Relaxed surfaces of TiIn4Pd5 (Cmmm)

Miller indices refer to the conventional cell with roughly a = 4.6 Å, b = 22.9 Å, c = 3.2 Å. A slab's termination, or an adsorbate's site, needn't be the most stable one. Unless it was free, the lattice is the bulk crystal's, which may come from another functional.

A (010) slab (8 In, 10 Pd and 2 Ti atoms), relaxed in r2SCAN:
20
Lattice="5.6193 0 0 -1.9583 5.267 0 0 0 24.0761" pbc="T T F"
In 3.725 1.317 7.228
In -0.064 3.95 7.228
Pd 0.916 1.316 7.507
Pd 2.746 3.95 7.507
In 0 0 9.739
In 1.83 2.634 9.739
Pd 2.809 0 9.942
Pd -0.979 2.634 9.942
Pd 0.915 1.317 12.038
Ti 3.725 1.317 12.038
Ti -0.064 3.95 12.038
Pd 2.746 3.95 12.038
Pd 2.81 0 14.134
Pd -0.979 2.633 14.134
In 0 0 14.337
In 1.831 2.633 14.337
Pd 0.915 1.317 16.57
Pd 2.745 3.951 16.57
In 3.725 1.317 16.848
In -0.064 3.95 16.848

A (151) slab (24 In, 30 Pd and 6 Ti atoms), relaxed in r2SCAN:
60
Lattice="5.6193 0 0 -1.7666 13.3056 0 0 0 26.3301" pbc="T T F"
In 3.631 1.309 7.214
In 1.909 6.701 7.23
In -0.065 4.026 7.306
In 3.852 9.421 7.323
Pd -0.892 6.723 7.548
Ti -0.019 12.031 7.488
Pd 0.817 1.305 7.594
Pd 2.759 4.005 7.578
Pd 1.064 9.527 7.582
Pd 2.759 11.974 7.639
In 1.84 2.66 9.722
Pd 0.905 5.333 9.736
In 3.708 5.442 9.713
In 0.082 8.076 9.705
Ti 1.897 10.697 9.695
Pd 0.882 13.195 9.665
In 5.461 0.05 9.782
Pd 4.649 2.767 9.814
Pd 2.898 8.239 9.811
Pd -0.899 10.71 9.806
In 3.64 1.345 12.005
Pd 2.776 4.036 11.985
In -0.043 4.139 12.046
In 1.879 6.774 12.002
Pd 0.934 9.387 12.023
Ti 3.742 9.4 12.012
Pd 2.785 11.869 11.965
Pd 0.842 1.459 12.065
Pd 4.689 6.907 12.066
In -0.017 12.025 12.051
In 5.47 0.046 14.285
Pd 2.652 0.149 14.346
Pd 4.586 2.727 14.266
In 1.788 2.84 14.326
In 3.677 5.467 14.28
Ti -0.082 8.091 14.317
Pd 2.723 8.104 14.306
Pd -1.03 10.583 14.263
In 1.78 10.717 14.327
Pd 0.875 5.622 14.365
Pd 0.779 1.416 16.517
In -0.032 4.134 16.549
Pd 4.564 6.78 16.524
Pd 0.763 9.25 16.519
In 3.588 1.524 16.609
Ti 1.765 6.792 16.636
In 3.58 9.412 16.624
In -0.048 12.047 16.616
Pd 2.756 12.155 16.595
Pd 2.781 4.295 16.667
Pd 4.612 2.878 18.737
Pd 0.904 5.515 18.692
Pd 2.6 7.961 18.748
Pd 2.669 0.179 18.752
Ti 3.682 5.459 18.843
Pd -1.066 10.765 18.781
In 5.492 0.157 19.024
In -0.189 8.069 19.008
In 1.798 2.875 19.117
In 1.752 10.788 19.099

A (131) slab (24 In, 30 Pd and 6 Ti atoms), relaxed in r2SCAN:
60
Lattice="5.6193 0 0 -0.0639 12.2187 0 0 0 29.1991" pbc="T T F"
In 0.162 5.455 7.463
Pd 2.939 5.6 7.687
In 3.82 8.156 7.665
Pd 1.015 8.067 8.097
Ti 1.91 10.532 8.44
Pd 4.706 10.57 8.603
In 0.253 0.883 8.666
Pd 3.067 0.708 8.952
In 3.913 3.425 9.038
Pd 1.158 3.501 9.266
Pd 4.711 6.135 10.033
In 1.91 6.24 10.014
Pd 2.762 8.988 10.385
In 5.55 8.781 10.472
Pd 0.957 11.375 10.927
Ti 3.764 11.412 10.863
Pd 4.832 1.627 11.313
In 2.01 1.735 11.299
In 0.112 4.284 11.773
Pd 2.947 4.372 11.796
In 3.687 7.075 12.427
Pd 0.872 6.967 12.492
In 1.769 9.65 12.925
Pd 4.564 9.812 12.88
Ti 0.001 0.017 13.332
Pd 2.806 0 13.38
In 3.818 2.558 13.789
Pd 1.01 2.42 13.852
In 1.913 5.132 14.305
Pd 4.726 5.236 14.278
Pd 2.661 7.834 14.926
In 5.474 7.939 14.9
In 3.567 10.512 15.417
Pd 0.755 10.651 15.355
Pd 4.638 0.852 15.829
Ti 1.826 0.836 15.875
Pd 2.821 3.259 16.326
In -0.003 3.42 16.281
Pd 0.896 6.103 16.712
In 3.7 5.995 16.777
Pd 4.44 8.698 17.408
In 1.655 8.786 17.431
In 5.375 11.335 17.907
Pd 2.555 11.444 17.893
Pd 0.805 1.695 18.282
Ti 3.619 1.659 18.344
In 1.835 4.29 18.733
Pd 4.623 4.083 18.822
In 5.477 6.831 19.19
Pd 2.677 6.935 19.171
Pd 0.61 9.569 19.938
In 3.475 9.646 20.167
Pd 4.383 0.145 20.254
In 1.513 12.187 20.541
Pd 2.678 2.501 20.603
Ti 5.475 2.539 20.766
Pd 0.752 5.005 21.109
In 3.566 4.915 21.54
Pd 4.449 7.47 21.517
In 1.606 7.616 21.742
